Relaxed point defects in PrInO3 (Pnma)

Each is one defect in a periodic cell, named by the atoms that it adds and removes. Nearby atoms may have rearranged, and its site needn't be the most stable one. Unless it was free, the lattice is the bulk crystal's, which may come from another functional.

O in place of one In atom (In15O49Pr16, charge -5), loosely relaxed in r2SCAN:
80
Lattice="0 0 11.3531 -5.9579 -8.2049 5.6765 5.9579 -8.2049 5.6765" pbc="T T T"
Pr -0.419 -2.046 2.864
O 1.232 -3.554 3.889
O -1.759 -3.7 4.573
O -0.139 -6.134 4.997
In 0.116 -4.096 5.652
Pr 3.321 -6.561 5.809
Pr -2.472 -6.221 5.775
O 0.338 -2.044 6.286
O -3.941 -7.789 6.7
O 1.967 -4.591 6.745
O 1.586 -7.464 7.239
O -1.15 -4.579 7.329
O -1.09 -7.661 7.373
O 4.607 -7.873 7.509
O -2.59 -10.272 7.774
O 3.137 -10.3 8.103
In -2.868 -12.284 8.513
In -2.861 -8.232 8.474
Pr 0.33 -6.019 8.455
Pr -0.251 -10.265 8.586
Pr -0.337 -1.983 8.59
In 2.92 -8.151 8.708
O -3.202 -6.173 9.091
O -4.782 -8.702 9.443
O 2.666 -6.09 9.392
O 1.219 -3.553 9.578
O 1.196 -11.768 9.734
O 1.209 -8.836 9.791
O -1.647 -3.678 10.11
O -1.698 -11.636 10.202
O -1.711 -8.716 10.212
O 4.202 -8.763 10.304
O -0.245 -6.165 10.72
O -0.353 -14.251 11.157
Pr 2.668 -10.317 11.229
Pr -3.308 -10.219 11.242
In -5.861 -8.13 11.247
In 0.113 -4.147 11.345
Pr -2.602 -6.125 11.366
In -0.051 -12.215 11.464
In 0.05 -8.22 11.455
Pr 3.507 -6.141 11.583
O 0.18 -2.169 12.016
O 0.345 -10.234 12.171
O -3.945 -7.873 12.176
O 1.883 -12.847 12.4
O 1.917 -7.662 12.392
O 1.854 -4.668 12.504
O 4.847 -7.704 12.913
O -1.279 -7.434 12.927
O -1.21 -4.514 13.076
O -0.969 -12.682 13.386
O -2.568 -10.266 13.455
O 3.258 -10.269 13.505
Pr 0.398 -14.653 13.676
Pr 0.42 -6.093 14.047
In -2.871 -8.185 14.086
In 2.96 -12.313 14.151
In -2.896 -12.33 14.257
In 2.816 -8.305 14.294
In -3.059 -4.223 14.26
Pr -0.365 -10.367 14.453
O 0.64 -8.359 14.668
O 2.829 -6.125 14.829
O -3.394 -6.211 14.901
O -4.631 -8.74 15.04
O 1.38 -11.631 15.428
O 4.614 -8.433 15.451
O -1.796 -8.607 15.962
O -0.194 -14.32 16.146
O -1.817 -11.702 16.075
O 2.305 -8.523 16.458
Pr -3.536 -9.985 16.9
In 0.223 -8.226 16.963
In 0.077 -12.362 17.053
Pr 2.946 -10.519 17.144
O 0.409 -10.273 17.694
O 1.981 -12.705 18.022
O -1.016 -12.911 18.848
Pr 0.08 -14.886 20.348

O in place of one In atom (In15O49Pr16, charge +2, atomic moments summing to 0.9 μB), loosely relaxed in r2SCAN:
80
Lattice="0 0 11.3531 -5.9579 -8.2049 5.6765 5.9579 -8.2049 5.6765" pbc="T T T"
Pr -0.311 -1.965 2.681
In -2.956 -4.099 2.867
O 1.157 -3.517 3.911
O -1.902 -3.699 4.689
O -0.266 -6.114 5.034
O -5.54 -7.677 5.639
In -0.044 -8.187 5.705
Pr -2.57 -5.999 5.727
In 0.01 -4.03 5.662
In 0.008 -0.041 5.669
Pr 3.381 -6.286 5.82
O 0.323 -2.028 6.423
O -4.388 -7.616 6.46
O 1.85 -4.624 6.717
O 1.749 -7.689 6.828
O -1.333 -7.575 7.342
O -1.175 -4.518 7.425
O 4.721 -7.784 7.49
O -2.746 -10.226 7.801
O 3.25 -10.278 7.887
Pr 0.338 -6.072 8.336
In 2.987 -4.13 8.493
Pr -0.362 -10.413 8.625
In 2.889 -8.252 8.575
In -2.896 -8.234 8.62
Pr -0.419 -2.018 8.745
O -3.291 -6.2 9.164
O 2.677 -6.185 9.182
O -4.833 -8.604 9.475
O 1.164 -3.634 9.542
O 1.108 -11.976 9.66
O 1.171 -8.875 9.657
O -1.778 -11.95 10.283
O -1.754 -8.887 10.256
O 4.131 -8.675 10.287
O -1.841 -3.627 10.275
O -0.319 -6.191 10.597
O 0.049 -14.603 10.837
Pr -3.328 -10.366 11.286
Pr 2.649 -10.239 11.296
In 0.002 -8.213 11.332
In 0.028 -4.173 11.321
Pr 3.362 -6.162 11.442
In 0.011 -12.218 11.471
Pr -2.622 -6.072 11.468
O 0.281 -2.142 11.857
O 0.322 -10.234 12.12
O -4.146 -7.658 12.434
O 1.819 -7.699 12.43
O 1.76 -12.853 12.544
O 1.804 -4.67 12.468
O -1.203 -12.959 13.036
O -1.147 -7.631 13.034
O 4.78 -7.689 13.101
O -1.173 -4.61 13.086
O -2.648 -10.262 13.519
O 3.25 -10.228 13.575
In -2.88 -8.175 14.122
In 2.942 -8.173 14.148
Pr 0.359 -6.131 14.113
Pr 0.33 -14.434 14.151
In 2.964 -12.313 14.219
In 2.955 -4.11 14.187
Pr -0.335 -10.235 14.382
O -3.214 -6.165 14.82
O 2.711 -6.156 14.897
O -4.735 -8.659 15.157
O 1.182 -11.786 15.346
O 1.165 -8.65 15.307
O -1.823 -11.809 15.915
O -1.794 -8.712 15.896
O 4.013 -8.642 15.934
O -0.265 -14.355 16.401
Pr -3.411 -10.234 16.857
In -0.031 -12.294 17.04
Pr 2.599 -10.278 16.973
O 0.269 -10.233 17.711
O 1.781 -12.79 18.17
O -1.159 -12.786 18.806
Pr 0.428 -14.379 19.692

O in place of one In atom (In15O49Pr16, charge -2, atomic moments summing to 0.9 μB), loosely relaxed in r2SCAN:
80
Lattice="0 0 11.3531 -5.9579 -8.2049 5.6765 5.9579 -8.2049 5.6765" pbc="T T T"
Pr -0.401 -1.995 2.803
O 1.189 -3.603 3.869
O -1.814 -3.639 4.533
O -0.22 -6.132 4.987
In 0.014 -4.07 5.605
In 0.065 -8.188 5.703
Pr -2.555 -6.172 5.733
Pr 3.362 -6.05 5.892
O 0.267 -2.02 6.252
O -3.918 -7.756 6.724
O 1.797 -4.484 6.818
O 1.736 -7.545 6.903
O -1.101 -7.649 7.414
O -1.158 -4.543 7.362
O 4.717 -7.844 7.613
O -2.633 -10.289 7.797
O 3.165 -10.283 7.912
Pr 0.357 -6.05 8.379
In -2.886 -8.223 8.509
Pr -0.281 -2.091 8.541
Pr -0.329 -10.342 8.596
In 2.896 -8.208 8.583
O -3.221 -6.163 9.159
O 2.639 -6.12 9.239
O -4.8 -8.698 9.483
O 1.176 -3.596 9.603
O 1.171 -11.817 9.679
O 1.184 -8.834 9.689
O -1.726 -8.817 10.201
O -1.75 -3.594 10.192
O -1.811 -11.822 10.28
O 4.066 -8.638 10.364
O -0.294 -6.178 10.647
O -0.273 -14.263 11.087
Pr 2.653 -10.309 11.236
Pr -3.361 -10.245 11.226
In -5.912 -8.142 11.273
In 0.004 -8.229 11.354
Pr 3.409 -6.194 11.446
Pr -2.604 -6.124 11.413
In 0.052 -4.153 11.354
In -0.014 -12.208 11.452
O 0.294 -2.206 12.043
O 0.351 -10.235 12.152
O -3.971 -7.85 12.185
O 1.877 -12.811 12.425
O 1.786 -7.659 12.451
O 1.813 -4.767 12.505
O 4.814 -7.735 13.052
O -1.124 -7.645 13.076
O -1.194 -4.654 13.084
O -1.154 -12.784 13.223
O -2.617 -10.259 13.462
O 3.3 -10.239 13.535
Pr 0.44 -14.564 13.756
In -2.937 -8.195 14.067
In 2.943 -8.215 14.106
Pr 0.409 -6.113 14.067
In 2.97 -12.312 14.18
In -2.938 -12.263 14.287
Pr -0.368 -10.255 14.42
O -3.382 -6.178 14.817
O 2.823 -6.196 14.92
O -4.723 -8.702 15.038
O 1.207 -11.754 15.313
O 1.295 -8.753 15.363
O 4.574 -8.503 15.612
O -1.743 -8.595 15.879
O -1.829 -11.677 16.029
O -0.278 -14.355 16.19
Pr -3.537 -9.946 16.915
O 3.939 -8.407 16.856
In -0.01 -12.393 17.03
Pr 2.598 -10.427 16.965
O 0.312 -10.262 17.691
O 1.941 -12.662 17.964
O -1.063 -12.916 18.839
In -2.928 -12.321 19.827
In 2.916 -12.361 19.857
Pr 0.163 -14.678 20.275

O in place of one In atom (In15O49Pr16, charge -4, atomic moments summing to 0.9 μB), loosely relaxed in r2SCAN:
80
Lattice="0 0 11.3531 -5.9579 -8.2049 5.6765 5.9579 -8.2049 5.6765" pbc="T T T"
Pr -0.401 -2.047 2.886
O 1.236 -3.579 3.888
O -1.771 -3.708 4.575
O -0.152 -6.137 4.995
In 0.099 -4.103 5.64
Pr -2.492 -6.221 5.767
Pr 3.342 -6.405 5.855
O 0.321 -2.045 6.261
O -3.953 -7.789 6.706
O 1.923 -4.583 6.777
O 1.594 -7.493 7.149
O -1.139 -4.558 7.346
O -1.098 -7.663 7.366
O 4.605 -7.82 7.517
O -2.591 -10.275 7.766
O 3.166 -10.302 8.103
Pr 0.324 -6.044 8.436
In -2.863 -12.289 8.503
In -2.869 -8.231 8.476
Pr -0.328 -2.062 8.546
Pr -0.257 -10.273 8.563
In 2.92 -8.162 8.678
O -3.206 -6.174 9.103
O 2.644 -6.1 9.357
O -4.779 -8.706 9.465
O 1.219 -3.548 9.6
O 1.187 -11.773 9.715
O 1.205 -8.831 9.76
O -1.645 -3.703 10.111
O -1.711 -11.663 10.216
O -1.713 -8.73 10.203
O 4.176 -8.73 10.329
O -0.247 -6.178 10.708
O -0.327 -14.247 11.142
Pr 2.665 -10.324 11.216
Pr -3.314 -10.219 11.23
In -5.88 -8.13 11.268
In 0.04 -8.224 11.427
Pr -2.592 -6.141 11.376
In 0.111 -4.165 11.354
In -0.037 -12.203 11.463
Pr 3.493 -6.138 11.551
O 0.166 -2.191 12.045
O 0.352 -10.225 12.174
O -3.964 -7.87 12.186
O 1.882 -12.839 12.398
O 1.875 -7.638 12.411
O 1.859 -4.683 12.505
O 4.815 -7.724 12.98
O -1.258 -7.491 12.963
O -1.209 -4.558 13.081
O -1.009 -12.693 13.355
O -2.611 -10.263 13.466
O 3.273 -10.266 13.497
Pr 0.403 -14.641 13.693
Pr 0.428 -6.113 14.046
In -2.922 -8.19 14.089
In 2.95 -12.315 14.155
In 2.862 -8.286 14.227
In -2.909 -12.316 14.276
In -3.053 -4.223 14.251
Pr -0.388 -10.339 14.443
O 0.722 -8.378 14.811
O 2.901 -6.137 14.835
O -3.432 -6.209 14.889
O -4.732 -8.714 15.032
O 1.365 -11.616 15.408
O 4.586 -8.553 15.568
O -1.83 -8.596 15.947
O -1.811 -11.695 16.073
O -0.209 -14.326 16.169
O 2.593 -8.463 16.421
Pr -3.568 -9.969 16.908
In 0.089 -12.35 17.034
In 0.209 -8.214 16.965
Pr 2.993 -10.537 17.146
O 0.47 -10.231 17.666
O 1.988 -12.702 18.01
O -0.996 -12.894 18.835
Pr 0.076 -14.8 20.335

Pr in place of one O atom (In16O47Pr17, charge +1), loosely relaxed in r2SCAN:
80
Lattice="0 0 11.3531 -5.9579 -8.2049 5.6765 5.9579 -8.2049 5.6765" pbc="T T T"
Pr -0.388 -2.29 2.936
O 1.168 -3.782 3.955
O -1.781 -3.574 4.574
O -0.327 -6.152 5.038
Pr -2.656 -6.159 5.599
In 0.028 -8.166 5.728
Pr 3.462 -6.156 5.703
In 0.024 -4.141 5.727
In -0.056 -0.139 5.771
O -3.986 -7.982 6.185
O 0.299 -2.158 6.484
O 1.96 -7.669 6.743
O 1.958 -4.639 6.743
O 4.878 -7.751 7.302
O -0.95 -7.594 7.544
O -0.948 -4.71 7.546
O 3.309 -10.301 7.779
O -2.813 -10.188 7.866
In -3.635 -8.25 8.314
Pr 0.975 -6.153 8.345
In 3.106 -8.325 8.448
In -2.966 -12.261 8.528
In 2.83 -12.194 8.62
Pr -0.498 -9.907 8.667
Pr -0.493 -2.401 8.667
Pr -1.837 -6.152 9.107
O 3.224 -6.154 9.078
O 1.065 -11.489 9.483
O 1.238 -8.44 9.592
O 1.244 -3.869 9.595
O -4.945 -9.065 9.779
O -1.793 -11.647 10.199
O 4.191 -8.735 10.208
O -1.863 -8.426 10.349
O -1.858 -3.879 10.342
O -0.245 -14.359 10.54
O -0.245 -6.152 10.791
In 0.006 -12.245 11.2
Pr -3.335 -10.181 11.214
Pr 2.594 -10.203 11.245
In 0.004 -0.063 11.202
In 0.003 -8.174 11.433
In 0.005 -4.136 11.433
Pr 3.329 -6.157 11.506
O 1.978 -12.536 11.846
O 0.269 -10.198 12.015
O 0.266 -2.114 12.008
Pr -2.569 -6.154 12.081
O -4.215 -7.74 12.515
O 1.81 -7.705 12.487
O 1.804 -4.616 12.495
O -1.085 -12.771 12.969
O 4.673 -7.696 13.033
O -1.161 -7.691 13.262
O -1.163 -4.617 13.261
O 3.151 -10.324 13.545
O -2.65 -10.21 13.451
In 2.316 -12.261 13.982
In -2.851 -12.188 14.12
In 2.992 -8.254 14.205
Pr 0.485 -6.156 14.192
Pr -0.15 -14.36 14.348
Pr -0.391 -10.016 14.294
In -3.128 -8.319 14.292
O -3.311 -6.155 14.673
O 2.831 -6.155 14.832
O -4.891 -9.022 15.165
O 1.161 -8.517 15.302
O 1.02 -11.44 15.461
O -1.756 -11.766 15.871
O 4.158 -8.858 15.885
O -1.788 -8.723 15.933
O -0.239 -14.358 16.614
Pr -3.364 -10.309 16.919
Pr 2.629 -10.336 16.894
In -0.054 -12.168 17.121
O 0.296 -10.148 17.836
O 1.742 -12.772 18.195
O -1.288 -12.813 18.704
Pr 0.237 -14.356 19.614

Pr in place of one O atom (In16O47Pr17, charge +3), loosely relaxed in r2SCAN:
80
Lattice="0 0 11.3531 -5.9579 -8.2049 5.6765 5.9579 -8.2049 5.6765" pbc="T T T"
Pr -0.319 -2.118 2.906
O 1.212 -3.599 3.971
O -1.861 -3.789 4.654
O -0.208 -6.149 5.047
In 0.022 -8.171 5.677
In 0.019 -4.102 5.698
Pr -2.569 -6.107 5.771
Pr 3.244 -6.145 5.792
O 0.318 -2.106 6.415
O -4.166 -7.703 6.702
O 1.824 -7.72 6.789
O 1.754 -4.645 6.83
O 4.67 -7.758 7.274
O -1.155 -7.682 7.425
O -1.174 -4.571 7.446
O 3.295 -10.312 7.849
O -2.681 -10.172 7.862
Pr 0.361 -6.132 8.406
In 2.97 -12.301 8.537
In -2.899 -12.225 8.505
In -2.957 -8.169 8.481
In 2.98 -8.199 8.543
In 2.945 -4.058 8.492
Pr -0.336 -10.172 8.606
Pr -0.363 -2.125 8.66
O -3.292 -6.1 8.959
O 2.657 -6.147 9.157
O 1.109 -11.852 9.555
O 1.224 -8.772 9.645
O 1.192 -3.558 9.634
O -4.797 -8.62 9.707
O 4.1 -9.084 10.116
O -1.773 -11.605 10.174
O -1.833 -3.634 10.297
O -1.831 -8.433 10.373
O -0.291 -14.316 10.831
O -0.057 -6.104 10.764
Pr 2.563 -10.435 11.233
Pr -3.338 -10.114 11.234
In -0.09 -12.201 11.304
In 5.585 -8.509 11.378
In 0.146 -8.207 11.355
Pr 3.267 -5.99 11.434
In 0.074 -4.027 11.36
Pr -2.038 -6.183 11.918
O 0.262 -10.216 12.038
O 0.237 -2.011 11.999
O 1.764 -12.723 12.416
O -4.122 -7.72 12.445
O 1.841 -7.585 12.488
O 1.847 -4.439 12.5
O -1.272 -12.743 13.003
O 4.766 -7.547 13.013
O -1.012 -4.556 13.212
O -1.009 -7.733 13.253
O 3.268 -10.251 13.482
O -2.694 -10.184 13.485
Pr 0.226 -14.377 13.591
In 3.009 -8.206 14.141
In 2.987 -12.262 14.177
Pr -0.444 -10.095 14.243
In -3.04 -8.204 14.25
Pr 0.563 -6.092 14.207
O -3.266 -6.163 14.832
O 2.861 -6.099 14.834
O -4.83 -8.716 15.249
O 1.224 -8.73 15.302
O 4.188 -8.743 15.817
O -0.68 -14.696 15.939
O -1.911 -11.682 15.89
O -1.799 -8.676 15.945
Pr 1.372 -14.486 16.446
In -0.046 -11.952 16.871
In 5.924 -8.231 16.937
Pr -3.365 -10.171 16.955
Pr 2.724 -10.157 17
O 0.381 -10.135 17.769
O 1.902 -12.963 18.145
O -1.083 -12.734 18.617
Pr 0.295 -14.263 19.873

Pr in place of one O atom (In16O47Pr17, charge +5), loosely relaxed in r2SCAN:
80
Lattice="0 0 11.3531 -5.9579 -8.2049 5.6765 5.9579 -8.2049 5.6765" pbc="T T T"
Pr -0.373 -2.167 3.045
O 1.186 -3.785 3.837
O -1.795 -3.795 4.663
O -0.241 -6.245 5.015
In 0.103 -8.221 5.708
Pr 3.27 -6.009 5.718
In 0.065 -4.186 5.654
Pr -2.591 -6.167 5.82
O 0.273 -2.093 6.091
O -4.22 -7.829 6.704
O 1.855 -7.653 6.807
O 1.823 -4.531 6.822
O 4.578 -7.781 7.171
O -1.181 -7.61 7.407
O -1.056 -4.572 7.484
O -2.502 -10.238 7.655
O 3.24 -10.319 8.165
Pr -0.306 -1.984 8.331
Pr 0.464 -6.138 8.396
In -2.92 -8.16 8.513
In -2.825 -4.163 8.457
In 3.026 -8.114 8.6
Pr -0.191 -10.227 8.882
O 2.779 -6.055 9.245
O -3.509 -6.075 9.343
O -4.691 -8.82 9.48
O 1.242 -8.587 9.628
O 1.085 -3.495 9.608
O 1.265 -11.864 9.682
O -1.755 -11.731 10.168
O 4.251 -8.727 10.202
O -1.759 -8.638 10.282
O -2.558 -3.758 10.516
O -0.282 -6.116 10.637
O -0.332 -14.288 10.655
Pr 2.728 -10.29 11.14
In -5.849 -8.204 11.241
Pr -3.301 -10.246 11.267
In -0.083 -4.144 11.328
In 0.04 -12.323 11.366
In 0.124 -8.122 11.35
Pr -2.468 -6.411 11.545
Pr 3.468 -6.138 11.491
O 0.342 -10.229 11.817
O -0.207 -2.046 11.965
O 1.957 -4.293 12.242
O -4.04 -7.965 12.407
O 1.809 -7.576 12.491
O 1.722 -12.913 12.65
O -1.215 -12.883 12.986
O 4.838 -7.746 12.977
O -1.141 -4.708 13.082
O -1.053 -7.85 13.22
O 3.257 -10.335 13.443
O -2.657 -10.262 13.556
Pr 0.244 -14.587 13.868
Pr -0.31 -10.063 14.046
In 2.978 -8.259 14.118
Pr 0.438 -6.111 14.137
In -2.9 -12.266 14.232
In -2.955 -8.271 14.283
In -2.924 -4.252 14.254
O 2.803 -6.158 14.739
O -3.234 -6.316 14.98
O -4.842 -8.691 15.224
O 1.275 -8.909 15.368
O -1.175 -11.831 15.591
O 4.293 -8.773 15.652
O -0.227 -14.462 16.185
O -1.775 -9.061 16.159
Pr 0.972 -12.606 16.548
Pr -3.948 -10.103 16.942
In 5.85 -8.074 16.864
Pr 3.039 -9.859 17.25
In -1.29 -10.921 17.428
O 0.626 -10.322 17.824
O 1.856 -13.261 18.388
O -1.098 -12.753 18.545
Pr 0.321 -14.424 19.763
In -2.915 -12.299 19.814

Pr in place of one O atom (In16O47Pr17, charge -1), loosely relaxed in r2SCAN:
80
Lattice="0 0 11.3531 -5.9579 -8.2049 5.6765 5.9579 -8.2049 5.6765" pbc="T T T"
Pr -0.382 -2.24 2.914
O 1.167 -3.717 3.956
O -1.744 -3.528 4.552
O -0.31 -6.151 5.025
In 0.033 -8.181 5.712
In 0.035 -4.128 5.714
Pr -2.59 -6.152 5.782
Pr 3.454 -6.161 5.758
In -0.079 -0.122 5.778
O -3.953 -8.031 6.068
O 0.282 -2.138 6.471
O 1.971 -7.725 6.708
O 1.964 -4.602 6.713
O 4.927 -7.761 7.332
O -0.936 -7.631 7.52
O -0.949 -4.682 7.515
O 3.303 -10.303 7.799
O -2.829 -10.185 7.863
In -3.595 -8.187 8.235
Pr 0.854 -6.158 8.333
In 3.098 -8.3 8.441
In -2.972 -12.265 8.557
In 2.854 -12.23 8.65
Pr -0.507 -9.923 8.664
Pr -0.507 -2.391 8.663
O 3.203 -6.158 9.056
Pr -1.885 -6.15 9.319
O 1.019 -11.554 9.425
O 1.263 -8.547 9.598
O 1.269 -3.766 9.599
O -4.957 -8.991 9.757
O -1.813 -11.635 10.23
O 4.174 -8.704 10.215
O -1.83 -8.449 10.362
O -1.826 -3.849 10.358
O -0.287 -14.36 10.546
O 0.146 -6.152 10.71
In 0.005 -12.25 11.196
Pr 2.588 -10.193 11.232
Pr -3.359 -10.14 11.214
In 0.007 -0.062 11.193
In 0.025 -8.151 11.423
In 0.023 -4.159 11.425
Pr 3.254 -6.151 11.466
O 2.004 -12.487 11.749
O 0.27 -10.195 11.992
Pr -2.699 -6.155 12.035
O 0.266 -2.117 11.989
O -4.239 -7.782 12.537
O 1.823 -7.725 12.515
O 1.815 -4.589 12.526
O -1.033 -12.774 13.004
O 4.658 -7.697 13.061
O -1.151 -7.698 13.221
O -1.157 -4.614 13.221
O 3.134 -10.325 13.544
O -2.658 -10.212 13.458
In 2.339 -12.319 13.93
In -2.856 -12.217 14.106
In 2.986 -8.248 14.23
Pr 0.442 -6.16 14.172
Pr -0.389 -10.063 14.266
In -3.107 -8.287 14.324
Pr -0.065 -14.375 14.425
O -3.338 -6.157 14.729
O 2.782 -6.152 14.889
O -4.937 -8.972 15.105
O 1.145 -8.55 15.286
O 1.021 -11.471 15.456
O -1.773 -11.805 15.875
O 4.138 -8.863 15.912
O -1.75 -8.783 15.906
O -0.325 -14.355 16.677
Pr 2.61 -10.358 16.909
Pr -3.37 -10.328 16.902
In -0.072 -12.181 17.124
O 0.282 -10.168 17.828
O 1.715 -12.736 18.22
O -1.303 -12.804 18.73
Pr 0.232 -14.351 19.635

Pr in place of one O atom (In16O47Pr17, charge +2, atomic moments summing to 0.8 μB), loosely relaxed in r2SCAN:
80
Lattice="0 0 11.3531 -5.9579 -8.2049 5.6765 5.9579 -8.2049 5.6765" pbc="T T T"
Pr -0.391 -2.262 2.943
O 1.184 -3.712 3.974
O -1.802 -3.598 4.586
O -0.307 -6.152 5.028
Pr -2.642 -6.159 5.583
In 0.023 -8.168 5.718
Pr 3.451 -6.154 5.703
In 0.02 -4.138 5.719
In -0.066 -0.114 5.761
O -4.02 -7.931 6.299
O 0.297 -2.139 6.447
O 1.945 -7.671 6.746
O 1.942 -4.637 6.748
O 4.857 -7.74 7.31
O -0.997 -7.611 7.526
O -1.005 -4.697 7.523
O 3.305 -10.298 7.761
O -2.787 -10.193 7.866
In -3.544 -8.273 8.327
Pr 1.003 -6.154 8.33
In -2.969 -12.266 8.536
In 3.101 -8.332 8.451
In 2.845 -12.195 8.602
Pr -0.464 -9.956 8.648
Pr -0.458 -2.351 8.652
Pr -1.761 -6.155 9.124
O 3.215 -6.154 9.089
O 1.102 -11.515 9.536
O 1.224 -8.449 9.582
O 1.227 -3.861 9.584
O -4.945 -8.943 9.719
O -1.786 -11.641 10.199
O 4.189 -8.762 10.205
O -1.873 -8.422 10.298
O -1.873 -3.89 10.29
O -0.249 -14.358 10.557
O -0.23 -6.154 10.836
In -0.006 -12.247 11.226
Pr -3.347 -10.173 11.201
Pr 2.594 -10.211 11.246
In -0.007 -0.059 11.226
In 0.001 -8.189 11.43
In 0.002 -4.123 11.429
Pr 3.314 -6.157 11.519
O 1.944 -12.586 11.971
O 0.269 -10.202 12.024
O 0.265 -2.109 12.012
Pr -2.593 -6.153 12.068
O -4.221 -7.748 12.507
O 1.806 -7.714 12.494
O 1.8 -4.605 12.502
O -1.104 -12.776 12.981
O 4.678 -7.699 13.047
O -1.168 -7.703 13.246
O -1.17 -4.606 13.245
O -2.654 -10.213 13.436
O 3.18 -10.313 13.541
In 2.423 -12.23 13.994
In -2.857 -12.18 14.125
In 2.99 -8.247 14.214
Pr 0.466 -6.156 14.163
Pr -0.144 -14.358 14.33
Pr -0.393 -10.047 14.301
In -3.113 -8.317 14.274
O -3.309 -6.154 14.664
O 2.8 -6.155 14.839
O -4.857 -8.993 15.212
O 1.179 -8.591 15.321
O 1.023 -11.575 15.392
O -1.76 -11.739 15.87
O 4.166 -8.867 15.885
O -1.808 -8.698 15.945
O -0.267 -14.358 16.595
Pr -3.363 -10.296 16.924
Pr 2.613 -10.343 16.881
In -0.065 -12.195 17.11
O 0.295 -10.17 17.792
O 1.735 -12.763 18.188
O -1.283 -12.809 18.719
Pr 0.236 -14.356 19.636

Pr in place of one O atom (In16O47Pr17, charge +4, atomic moments summing to 0.7 μB), loosely relaxed in r2SCAN:
80
Lattice="0 0 11.3531 -5.9579 -8.2049 5.6765 5.9579 -8.2049 5.6765" pbc="T T T"
Pr -0.389 -2.185 3.072
O 1.215 -3.766 3.899
O -1.803 -3.784 4.7
O -0.223 -6.224 5.014
In 0.058 -8.22 5.725
Pr 3.219 -6.033 5.683
In 0.07 -4.185 5.684
Pr -2.596 -6.154 5.84
O 0.277 -2.098 6.141
O -4.237 -7.777 6.742
O 1.831 -7.669 6.834
O 1.819 -4.543 6.873
O 4.563 -7.76 7.187
O -1.198 -7.573 7.419
O -1.058 -4.553 7.516
O -2.486 -10.218 7.624
O 3.21 -10.316 8.172
Pr 0.486 -6.109 8.416
Pr -0.312 -2.007 8.376
In -2.95 -8.166 8.515
In -2.845 -4.166 8.459
In 3.027 -8.105 8.62
Pr -0.21 -10.242 8.75
O 2.826 -6.032 9.282
O -3.541 -6.048 9.363
O -4.698 -8.852 9.51
O 1.211 -8.581 9.582
O 1.068 -3.506 9.646
O 1.243 -11.853 9.662
O -1.742 -11.69 10.116
O 4.238 -8.749 10.218
O -1.79 -8.624 10.281
O -2.47 -3.744 10.524
O -0.358 -14.297 10.625
O -0.29 -6.112 10.643
Pr 2.691 -10.29 11.149
In 0.003 -12.317 11.327
Pr -3.292 -10.261 11.277
In -5.852 -8.221 11.252
In 0.102 -8.133 11.3
In -0.171 -4.119 11.328
Pr -2.454 -6.448 11.595
Pr 3.433 -6.154 11.553
O 0.329 -10.231 11.784
O -0.247 -2.041 12.013
O -4.042 -7.988 12.437
O 1.787 -4.416 12.375
O 1.801 -7.665 12.479
O 1.705 -12.888 12.625
O -1.327 -12.962 12.84
O 4.834 -7.778 12.988
O -1.165 -4.692 13.126
O -1.058 -7.787 13.182
O 3.202 -10.335 13.474
O -2.577 -10.267 13.552
Pr 0.162 -14.482 13.901
Pr -0.176 -9.948 14.02
In 3.009 -8.243 14.133
Pr 0.472 -6.074 14.106
In -2.811 -12.24 14.257
In -2.937 -8.295 14.313
In -2.928 -4.265 14.297
O 2.849 -6.132 14.668
O -3.25 -6.337 15.025
O -0.689 -11.879 15.245
O -4.835 -8.711 15.251
O 1.327 -8.783 15.407
O 4.304 -8.77 15.682
O -1.745 -9.031 16.085
O -0.242 -14.474 16.239
Pr 1.073 -12.653 16.566
Pr -3.972 -10.096 17.019
In -1.335 -11.08 17.158
Pr 3.018 -9.834 17.265
O 0.554 -10.363 17.724
O 1.888 -13.303 18.45
O -1.092 -12.775 18.532
Pr 0.318 -14.447 19.762
In -2.91 -12.246 19.781
In -0.097 -16.265 22.574

In in place of one O atom (In17O47Pr16, charge +1), loosely relaxed in r2SCAN:
80
Lattice="0 0 11.3531 -5.9579 -8.2049 5.6765 5.9579 -8.2049 5.6765" pbc="T T T"
Pr -0.361 -2.095 2.947
O 1.221 -3.577 3.942
O -1.758 -3.686 4.504
O -0.238 -6.155 4.979
In 0.021 -4.115 5.646
In 0.065 -8.156 5.727
Pr 3.325 -6.056 5.74
Pr -2.568 -6.168 5.76
O 0.229 -2.052 6.257
O -4.135 -7.83 6.653
O 1.838 -7.498 6.8
O 1.853 -4.486 6.753
O 0.556 -9.887 6.894
O 4.701 -7.707 7.264
O -1.199 -7.516 7.354
O -1.19 -4.511 7.389
O -2.424 -10.319 7.604
O 3.289 -10.282 7.924
In -2.87 -8.3 8.427
Pr 0.362 -6.045 8.385
In -2.973 -12.295 8.538
In 2.978 -8.162 8.503
Pr -0.457 -2.086 8.517
Pr -0.27 -10.252 9.004
O -3.193 -6.316 9.148
O 2.682 -6.147 9.191
O -4.725 -8.771 9.488
O 1.02 -3.625 9.51
O 1.254 -11.902 9.637
O 1.329 -8.736 9.734
O 4.247 -8.761 10.151
O -1.81 -3.546 10.232
O -1.818 -11.825 10.342
O -1.756 -8.742 10.283
O -0.292 -14.348 10.638
O -0.251 -6.193 10.657
Pr 2.744 -10.312 11.168
Pr -3.372 -10.258 11.313
In -5.919 -8.207 11.267
In -0.053 -4.13 11.316
In 0.048 -12.371 11.393
In 0.123 -8.172 11.384
Pr -2.524 -6.352 11.415
Pr 3.391 -6.051 11.447
O 0.362 -10.282 11.892
O 0.089 -2.035 11.986
O 1.824 -12.95 12.421
O -4.064 -7.869 12.379
O 1.803 -7.575 12.512
O 1.705 -4.574 12.528
O 4.806 -7.67 12.997
O -1.208 -4.707 13.023
O -1.057 -7.848 13.167
O -1.025 -12.736 13.26
O 3.177 -10.249 13.454
O -2.622 -10.283 13.566
Pr 0.437 -14.594 13.882
In 2.972 -8.194 14.15
Pr 0.383 -6.111 14.058
In -2.959 -4.179 14.129
In -2.969 -12.317 14.213
In 2.929 -12.343 14.2
Pr -0.301 -10.196 14.161
In -2.936 -8.25 14.218
O -3.229 -6.241 14.84
O 2.676 -6.165 14.877
O -4.826 -8.734 15.194
O 1.252 -8.883 15.405
O 4.172 -8.713 15.809
O -1.724 -8.911 15.976
O -0.212 -14.415 16.163
In 0.943 -12.618 16.164
O -2.367 -11.98 16.189
Pr -3.66 -10.185 16.822
In 5.897 -8.18 16.906
Pr 2.783 -10.129 17.035
In -0.842 -11.264 17.467
O 1.881 -13.037 18.069
O -1.201 -12.846 18.858
Pr 0.395 -14.377 19.679
